Relaxed point defects in Ta2LiMnO6 (R3)

Each is one defect in a periodic cell, named by the atoms that it adds and removes. Nearby atoms may have rearranged, and its site needn't be the most stable one. Unless it was free, the lattice is the bulk crystal's, which may come from another functional.

One O vacancy (Li7Mn7O41Ta14, net moment 32.1 μB), relaxed in r2SCAN:
69
Lattice="2.6206 7.565 -4.658 -5.2412 6.052 4.658 7.8618 1.513 4.658" pbc="T T T"
O 5.815 7.612 -1.258
O 1.004 4.739 -1.203
O 3.61 5.824 -1.193
O 0.59 7.594 -1.23
O 3.625 9.288 -1.223
O 0.956 10.358 -1.221
Li 2.61 7.549 -0.613
Li 7.755 7.699 -0.593
Ta -0.021 0.041 0.014
Ta 2.623 4.531 -0.018
Ta -0.014 9.066 -0.004
Ta 5.23 9.11 0.024
Mn -2.671 10.654 0.796
O 7.351 6.199 0.962
O 1.472 12.334 0.996
O -0.641 1.6 1.088
O 1.551 3.274 1.097
O -0.991 4.319 1.087
O 4.271 4.309 1.086
O 2.009 6.076 1.083
O 4.22 7.71 1.054
O -1.002 7.751 1.124
O 1.651 8.799 1.09
O 6.866 8.857 1.094
O -0.628 10.624 1.104
O 4.594 10.602 1.096
O -1.001 13.417 1.096
O 9.452 7.891 1.185
Mn 5.355 6.032 1.542
Mn 2.549 10.626 1.529
Mn 2.592 1.565 1.684
Mn 0.018 6.041 1.672
Mn 7.78 10.625 1.689
Ta 5.31 3.06 2.327
Ta -0.012 3.035 2.38
Ta 7.882 7.514 2.385
Ta -2.625 7.641 2.367
Ta 2.65 7.564 2.389
Ta -0.054 12.103 2.387
Ta 4.823 11.947 2.649
O 5.891 4.618 3.348
O 1.126 10.858 3.305
O 3.572 2.751 3.39
O 3.638 6.241 3.429
O -1.588 6.266 3.377
O -4.285 7.297 3.391
O 0.975 7.292 3.426
O 6.189 7.301 3.35
O 3.251 9.044 3.424
O 6.239 1.762 3.475
O 0.595 4.576 3.455
O -2.017 9.074 3.497
O 6.268 10.771 3.461
O 5.726 13.562 3.569
Li 5.264 9.024 3.948
Li -2.628 4.561 3.968
Li 7.851 4.557 3.981
Li 0.251 9.134 4.058
Li 2.669 4.526 4.199
Ta 2.956 10.852 4.316
Ta 5.199 6.024 4.702
Ta -0.035 6.064 4.691
O 4.236 4.719 5.644
O 4.637 7.598 5.734
O 1.509 9.158 5.737
O 4.305 10.328 5.75
O -0.677 7.586 5.76
O 1.53 5.798 5.85
Mn 2.629 7.523 6.233
